Relaxed structures from a DFT study of N on O's site next to N on O's site in SiO2 (P3221)

They can include metastable forms, forms that only their symmetry keeps from distorting, and reference structures, such as a clean host or a free molecule. Many lattices were held, and may come from another functional. Learned potentials proposed many of the starting structures, and made any amorphous part.

A supercell with the defect (2 N, 94 O and 48 Si atoms, charge +1, net moment 1 μB), relaxed in HSE06:
144
Lattice="-12.2981 4.2602 0 -2.4596 -12.7805 0 7.3788 4.2602 10.8321" pbc="T T T"
Si -6.043 -10.514 0.034
Si -8.536 -6.283 0.033
Si -13.476 -6.214 0.003
Si -8.733 2.143 0.176
O -2.193 -6.17 0.415
O -12.021 -5.949 0.648
O -4.72 -1.595 0.577
O -4.628 -10.263 0.749
O -7.109 -6.019 0.729
O -9.523 -1.665 0.73
O -7.246 2.44 0.715
O -2.322 -2.581 0.861
O 0.175 -2.036 0.947
O -9.594 -6.789 1.141
O -4.63 -6.803 1.141
O -7.109 -2.524 1.097
O -12.005 -2.329 1.127
O -4.701 1.854 1.108
O -2.14 -11.005 1.181
O -9.647 1.551 1.379
Si -1.22 -6.498 1.639
Si -3.679 -2.217 1.633
Si -6.063 -6.555 1.833
Si -11.04 -6.521 1.798
Si -8.512 -2.25 1.838
Si -6.134 2.022 1.807
Si -3.574 -10.76 1.856
Si -11.07 1.818 2.096
O -4.257 -3.591 2.236
O -11.626 -7.887 2.42
O -1.58 -7.868 2.406
O -6.58 -7.939 2.464
O -9.1 -3.613 2.468
O -6.545 0.61 2.455
O -1.587 0.627 2.5
O -1.401 -5.256 2.678
O -3.452 -1.171 2.839
O -3.456 -9.628 3.006
O -5.902 -5.469 3.02
O -10.91 -5.435 2.989
O 0.764 -3.775 2.968
O -8.347 -1.197 3.045
O -6.058 3.146 2.962
O 1.351 -1.202 3.113
Si -4.995 -4.234 3.503
Si -7.541 -8.534 3.616
Si -2.459 -8.519 3.593
Si -9.985 -4.289 3.628
Si -7.422 -0.023 3.643
Si -2.612 -0.009 3.562
Si -9.985 4.238 3.647
Si -0.57 -4.349 3.688
O -3.594 1.129 4.136
O -5.917 -3.16 4.249
O -8.437 -7.362 4.259
O -3.323 -7.336 4.285
O -10.988 -3.186 4.303
O -1.379 -3.124 4.304
O -8.378 1.084 4.313
O 1.409 1.091 4.378
O -3.837 -4.745 4.534
O -1.501 -9.135 4.732
O -8.943 3.631 4.715
O -9.02 -4.869 4.782
O -6.415 -0.623 4.756
O -1.779 -0.606 4.811
O -4.16 3.601 4.773
N -0.421 -5.518 5.115
Si -3.347 -6.074 5.26
Si -3.626 2.196 5.348
Si -8.446 -6.242 5.418
Si -6.112 -2.063 5.409
Si -8.487 2.257 5.414
Si -1.277 -1.98 5.459
Si 1.381 2.27 5.474
Si 1.038 -6.562 5.602
N -1.562 -5.885 5.796
O -6.934 -6.025 5.964
O 0.236 -1.84 5.98
O -2.154 2.405 5.969
O 2.411 -5.917 6.127
O -7.063 2.515 6.105
O 2.832 2.504 6.136
O -7.374 -2.513 6.291
O -4.787 -1.977 6.307
O -4.327 -6.395 6.508
O 2.724 -2.471 6.513
O -4.604 1.651 6.506
O 0.319 1.89 6.629
O -6.966 6.066 6.613
O -2.216 -2.453 6.672
O 0.335 -7.259 6.882
Si -5.861 -6.392 7.116
Si -8.697 -2.202 7.131
Si 1.274 -2.232 7.157
Si -5.998 2.038 7.214
Si -1.188 1.992 7.192
Si 3.869 1.992 7.27
Si -1.073 -6.638 7.371
Si -3.644 -2.277 7.394
O -2.064 -7.777 7.829
O 3.173 -7.839 7.841
O 0.767 -3.609 7.831
O -3.803 4.972 7.782
O -1.643 0.597 7.858
O 3.324 0.599 7.87
O -6.545 0.734 7.971
O 3.865 -5.345 8.241
O -3.916 -3.652 8.188
O -5.763 3.251 8.242
O -5.946 -5.275 8.27
O 1.324 -1.064 8.264
O -0.979 -5.456 8.434
O -3.593 -1.059 8.44
O -1.281 3.117 8.354
O 3.955 3.057 8.483
Si -4.815 4.366 8.901
Si -0.07 -4.252 9.045
Si -7.564 0.033 8.995
Si 2.291 0.019 8.968
Si -0.396 4.26 9.045
Si 2.402 -8.532 9.08
Si -5.066 -4.257 9.148
Si -2.572 0.023 9.051
O -5.751 5.512 9.534
O 3.665 -3.167 9.57
O 1.38 1.184 9.6
O -1.029 -3.166 9.728
O -6.013 -3.066 9.669
O -3.449 1.189 9.723
O 1.449 -7.44 9.782
O -1.314 5.338 9.794
O 0.927 -4.878 10.133
O 0.654 3.645 10.092
O -3.974 3.723 10.116
O -1.638 -0.651 10.179
O 3.137 -0.666 10.155
O -6.699 -0.604 10.2
O 5.91 3.673 10.182
O -4.422 -5.006 10.42
Si 3.666 -2.062 10.739
Si 6.279 2.217 10.795
Si 1.236 2.296 10.758
Si -3.551 2.35 10.828
